Relaxed structures: Fddd Sc2S3(111) on Fm-3m BaS(100)

2 cells of Sc2S3(111) on 7 of BaS(100), with [1-10] along [001]; the film is strained by +1.8% and −3.6% in the plane and +0.5% along its normal. The learned potential PET-MAD placed the film on the substrate, for up to three pairs of terminations. DFT then relaxed up to 6 Å on each side of the interface, with the rest of the substrate held and the rest of the film rigid, and the same atoms of each slab alone.

The interface (42 Ba, 138 S and 64 Sc atoms), relaxed in r2SCAN+rVV10:
244
Lattice="4.517 4.517 0 -18.068 13.551 0 0 0 56" pbc="T T F"
S 0.002 0.002 7.09
Ba -2.255 2.259 7.083
Ba 2.262 2.259 7.083
S -4.515 4.519 7.09
S 0.002 4.519 7.09
Ba -6.772 6.776 7.083
Ba -2.255 6.776 7.083
S -9.032 9.036 7.09
S -4.515 9.036 7.09
Ba -11.289 11.293 7.083
Ba -6.772 11.293 7.083
S -13.549 13.553 7.09
S -9.032 13.553 7.09
Ba -11.289 15.81 7.083
Ba 0.004 0.004 10.224
S -2.257 2.264 10.215
S 2.26 2.264 10.215
Ba -4.513 4.521 10.224
Ba 0.004 4.521 10.224
S -6.774 6.781 10.215
S -2.257 6.781 10.215
Ba -9.03 9.038 10.224
Ba -4.513 9.038 10.224
S -11.291 11.298 10.215
S -6.774 11.298 10.215
Ba -13.547 13.555 10.224
Ba -9.03 13.555 10.224
S -11.291 15.815 10.215
S 0 0 13.432
Ba -2.259 2.259 13.432
Ba 2.259 2.259 13.432
S -4.517 4.517 13.432
S 0 4.517 13.432
Ba -6.776 6.776 13.432
Ba -2.259 6.776 13.432
S -9.034 9.034 13.432
S -4.517 9.034 13.432
Ba -11.293 11.293 13.432
Ba -6.776 11.293 13.432
S -13.551 13.551 13.432
S -9.034 13.551 13.432
Ba -11.293 15.809 13.432
Ba 0 0 16.626
S -2.259 2.259 16.626
S 2.259 2.259 16.626
Ba -4.517 4.517 16.626
Ba 0 4.517 16.626
S -6.776 6.776 16.626
S -2.259 6.776 16.626
Ba -9.034 9.034 16.626
Ba -4.517 9.034 16.626
S -11.293 11.293 16.626
S -6.776 11.293 16.626
Ba -13.551 13.551 16.626
Ba -9.034 13.551 16.626
S -11.293 15.809 16.626
S -8.976 8.987 19.651
Ba -11.3 11.356 19.728
Ba -2.362 2.216 19.82
Ba -6.725 6.773 19.805
Ba -6.767 11.314 19.77
S -8.996 13.58 19.834
Ba -15.808 15.755 19.844
S -0.043 4.389 19.878
S -4.566 4.541 19.9
S 4.483 4.504 19.886
Ba -2.265 6.757 19.873
S -13.558 13.59 19.892
Ba -11.263 15.809 19.882
S -4.488 9.059 19.953
Ba -9.06 9.146 22.668
S -11.161 11.318 22.721
S -2.552 2.052 22.843
S -6.776 11.236 22.845
S -2.357 6.8 22.933
Ba -8.941 13.603 23.039
S -11.25 15.867 22.973
Ba -13.625 17.974 23.016
Ba -0.287 4.434 23.055
Ba -4.452 9.126 23.147
Ba -4.509 4.427 23.336
Ba -13.297 13.403 23.268
S -15.571 15.554 23.517
S -6.74 6.947 23.613
S -0.287 2.056 25.323
S -9.49 8.499 25.501
Sc -7.257 7.741 25.931
Sc -16.089 14.998 25.9
S -2.448 4.595 26.044
S -11.51 11.351 26.117
S -1.285 8.182 26.493
S -10.292 14.918 26.507
S -13.843 14.087 26.89
S -4.859 7.25 26.969
Sc -9.433 10.347 27.013
Sc -0.407 3.643 27.078
S -17.249 13.107 27.404
S -3.762 10.679 27.539
Sc -3.706 3.018 27.601
Sc -12.741 9.809 27.677
Sc -2.567 6.451 27.782
S -7.15 9.602 27.79
Sc -11.553 13.199 27.812
S 1.916 3.026 27.862
Sc -15.057 12.244 28.265
Sc -6.028 5.412 28.364
S -1.559 2.102 28.599
S -10.6 8.874 28.638
S -0.382 5.576 28.775
S -9.38 12.29 28.766
Sc -4.984 8.946 28.929
Sc -13.943 15.809 28.85
Sc 0.717 1.223 29.386
S -3.784 4.726 29.357
Sc -8.367 7.976 29.418
S -12.837 11.549 29.397
S -2.727 8.206 29.812
S -11.745 15.047 29.769
S -15.155 13.956 30.236
S -6.154 7.134 30.3
Sc -1.619 3.901 30.408
Sc -10.65 10.694 30.397
S -14.022 17.57 30.811
S -5.017 10.762 30.851
S 0.57 2.98 31.318
S -8.464 9.755 31.318
S 1.679 6.604 31.845
Sc -2.815 9.908 31.777
S -7.355 13.38 31.845
Sc -11.849 16.683 31.777
S -1.747 5.518 32.33
S -10.781 12.293 32.33
Sc -0.635 1.257 32.766
Sc -9.669 8.032 32.766
S -5.176 4.636 32.866
S -14.21 11.411 32.866
Sc 0.476 4.748 33.227
Sc -8.558 11.524 33.227
S -4.102 8.184 33.298
S -13.136 14.96 33.298
S -7.52 7.057 33.713
S -16.554 13.832 33.713
Sc -2.965 3.78 33.778
Sc -11.999 10.556 33.778
Sc -1.903 7.355 34.204
Sc -10.937 14.13 34.204
S 2.654 4.079 34.27
S -6.38 10.855 34.27
S -0.765 2.947 34.683
S -9.799 9.723 34.683
Sc -5.34 6.389 34.755
Sc -14.374 13.164 34.755
S 0.31 6.504 35.115
S -8.724 13.279 35.115
Sc -4.233 9.877 35.215
Sc -13.267 16.653 35.215
S -3.118 5.612 35.649
S -12.152 12.388 35.649
S -2.03 9.044 36.136
S -11.064 15.82 36.136
Sc 2.466 5.745 36.203
Sc -6.568 12.521 36.203
S -5.436 8.152 36.66
S -14.47 14.927 36.66
S 0.13 0.349 37.153
S -8.904 7.124 37.153
Sc -3.255 7.277 37.612
Sc -12.289 14.052 37.612
S 1.239 3.973 37.679
S -7.795 10.748 37.679
S -2.186 2.887 38.164
S -11.22 9.662 38.164
Sc -5.591 9.918 38.601
Sc -14.625 16.694 38.601
S -1.099 6.521 38.701
S -10.133 13.297 38.701
Sc 0.036 2.117 39.062
S -4.542 5.553 39.133
Sc -8.998 8.893 39.062
S -13.576 12.328 39.133
S -3.443 8.943 39.547
S -12.477 15.718 39.547
Sc 1.112 5.666 39.612
Sc -7.922 12.441 39.612
Sc -2.343 4.723 40.038
Sc -11.377 11.499 40.038
S -6.82 8.223 40.104
S -15.854 14.999 40.104
S 3.312 4.833 40.518
S -5.722 11.608 40.518
Sc -1.263 8.274 40.589
Sc -10.297 15.05 40.589
S -0.13 3.873 40.95
S -9.164 10.648 40.95
Sc -4.673 7.246 41.05
Sc -13.707 14.021 41.05
S -3.558 2.981 41.483
S -12.592 9.757 41.483
Sc 2.026 3.114 42.038
S -2.469 6.413 41.97
Sc -7.008 9.89 42.038
S -11.503 13.189 41.97
S -5.876 5.52 42.495
S -14.91 12.296 42.495
S -4.827 9.01 42.987
S -13.861 15.786 42.987
S 0.819 1.349 43.503
Sc -3.721 4.588 43.466
S -8.215 8.124 43.503
Sc -12.755 11.363 43.466
S 1.897 4.786 44.004
S -7.137 11.562 44.004
Sc -6 7.277 44.376
Sc -15.034 14.052 44.376
S -1.558 3.739 44.463
S -10.592 10.514 44.463
Sc -4.908 10.821 44.851
Sc -13.942 17.596 44.851
S -0.482 7.471 45.117
S -9.516 14.246 45.117
S -3.829 6.354 45.364
S -12.863 13.13 45.364
Sc 0.701 3.065 45.457
Sc -8.333 9.84 45.457
S -7.225 5.539 45.813
S -16.259 12.315 45.813
Sc 1.684 6.588 46.065
Sc -7.35 13.363 46.065
Sc -1.638 5.426 46.249
Sc -10.672 12.202 46.249
S -6.088 8.977 46.33
S -15.122 15.752 46.33
S -0.51 1.196 46.83
S -9.544 7.972 46.83
Sc -5.005 4.802 46.95
Sc -14.039 11.578 46.95
S 0.482 4.788 47.282
S -8.552 11.563 47.282
Sc -7.285 7.216 47.606
Sc -16.319 13.992 47.606
S -2.885 3.913 47.788
S -11.919 10.689 47.788
S -5.841 5.958 48.934
S -14.875 12.733 48.934

The strained slab of Fddd Sc2S3(111) alone (96 S and 64 Sc atoms), relaxed in r2SCAN+rVV10:
160
Lattice="4.517 4.517 0 -18.068 13.551 0 0 0 38.4" pbc="T T F"
S 0.495 2.511 7.18
S -8.54 9.285 7.18
S -2.454 4.558 8.313
S -11.488 11.333 8.313
Sc -7.088 8.028 8.503
Sc -16.122 14.804 8.503
S -1.305 8.204 8.826
S -10.339 14.979 8.826
Sc -0.333 3.656 9.155
Sc -9.367 10.431 9.154
S -4.822 7.282 9.278
S -13.856 14.058 9.278
S -8.284 6.273 9.781
S -17.317 13.049 9.781
Sc -3.692 3.045 9.853
Sc -12.726 9.82 9.853
Sc -2.506 6.404 10.038
Sc -11.54 13.179 10.038
S 1.881 2.922 10.305
S -7.153 9.698 10.304
Sc -6.03 5.406 10.647
Sc -15.064 12.181 10.647
S -1.509 2.112 10.745
S -10.544 8.887 10.745
S -0.324 5.512 10.98
S -9.358 12.287 10.98
Sc -4.949 8.944 11.264
Sc -13.983 15.72 11.264
S -3.769 4.733 11.641
S -12.803 11.508 11.641
Sc 0.654 1.192 11.739
Sc -8.38 7.967 11.739
S -2.712 8.204 12.101
S -11.746 14.98 12.101
Sc -1.607 3.887 12.644
S -6.153 7.12 12.604
Sc -10.641 10.662 12.645
S -15.186 13.895 12.604
S -5.028 10.743 13.149
S -14.062 17.519 13.149
S 0.56 2.951 13.608
S -8.474 9.727 13.608
S 1.669 6.576 14.135
Sc -2.825 9.88 14.067
S -7.365 13.351 14.135
Sc -11.859 16.655 14.067
S -1.756 5.489 14.62
S -10.79 12.265 14.62
Sc -0.644 1.228 15.056
Sc -9.678 8.004 15.056
S -5.186 4.607 15.156
S -14.22 11.383 15.156
Sc 0.466 4.72 15.517
Sc -8.568 11.495 15.517
S -4.112 8.156 15.588
S -13.146 14.931 15.588
S -7.53 7.028 16.002
S -16.564 13.804 16.002
Sc -2.975 3.752 16.067
Sc -12.009 10.527 16.067
Sc -1.913 7.326 16.494
Sc -10.947 14.102 16.494
S 2.644 4.051 16.559
S -6.39 10.826 16.559
S -0.775 2.919 16.973
Sc -5.35 6.36 17.044
S -9.809 9.694 16.973
Sc -14.384 13.136 17.044
S 0.3 6.476 17.405
S -8.734 13.251 17.405
Sc -4.243 9.849 17.505
Sc -13.277 16.624 17.505
S -3.128 5.584 17.938
S -12.162 12.359 17.938
S -2.039 9.016 18.426
S -11.073 15.791 18.426
Sc 2.456 5.717 18.493
Sc -6.578 12.492 18.493
S -5.446 8.123 18.95
S -14.48 14.899 18.95
S 0.12 0.32 19.442
S -8.914 7.096 19.442
Sc -3.264 7.248 19.902
Sc -12.298 14.024 19.902
S 1.23 3.944 19.969
S -7.804 10.72 19.969
S -2.196 2.858 20.454
S -11.23 9.633 20.454
Sc -5.601 9.89 20.89
Sc -14.635 16.665 20.89
S -1.109 6.493 20.99
S -10.143 13.268 20.99
Sc 0.026 2.089 21.352
S -4.552 5.524 21.422
Sc -9.008 8.864 21.352
S -13.586 12.3 21.422
S -3.453 8.914 21.837
S -12.487 15.69 21.837
Sc 1.102 5.638 21.902
Sc -7.932 12.413 21.902
Sc -2.353 4.695 22.328
Sc -11.387 11.47 22.328
S -6.83 8.195 22.394
S -15.864 14.97 22.394
S 3.302 4.804 22.807
S -5.732 11.58 22.807
Sc -1.273 8.246 22.879
Sc -10.307 15.021 22.879
S -0.139 3.844 23.24
S -9.173 10.62 23.24
Sc -4.683 7.217 23.339
Sc -13.717 13.993 23.339
S -3.568 2.953 23.773
S -12.602 9.728 23.773
Sc 2.016 3.086 24.327
S -2.479 6.385 24.26
Sc -7.018 9.861 24.327
S -11.513 13.16 24.26
S -5.886 5.492 24.784
S -14.919 12.267 24.784
S -4.836 8.982 25.277
S -13.87 15.757 25.277
S 0.809 1.321 25.793
Sc -3.731 4.559 25.755
S -8.225 8.096 25.793
Sc -12.765 11.335 25.755
S 1.887 4.758 26.294
S -7.147 11.533 26.294
Sc -6.01 7.248 26.666
Sc -15.044 14.024 26.666
S -1.568 3.71 26.753
S -10.602 10.486 26.753
Sc -4.918 10.792 27.141
Sc -13.951 17.568 27.141
S -0.492 7.442 27.407
S -9.526 14.218 27.407
Sc 0.692 3.036 27.747
S -3.839 6.326 27.654
Sc -8.342 9.812 27.747
S -12.873 13.101 27.654
S -7.234 5.511 28.102
S -16.268 12.286 28.102
Sc 1.675 6.559 28.355
Sc -7.359 13.335 28.355
Sc -1.648 5.398 28.538
Sc -10.682 12.173 28.538
S -6.098 8.948 28.619
S -15.132 15.724 28.619
S -0.52 1.168 29.119
S -9.554 7.943 29.119
Sc -5.015 4.774 29.24
Sc -14.049 11.549 29.24
S 0.472 4.759 29.571
S -8.562 11.535 29.571
Sc -7.295 7.188 29.896
Sc -16.329 13.963 29.896
S -2.895 3.885 30.078
S -11.929 10.66 30.078
S -5.851 5.929 31.224
S -14.885 12.705 31.224
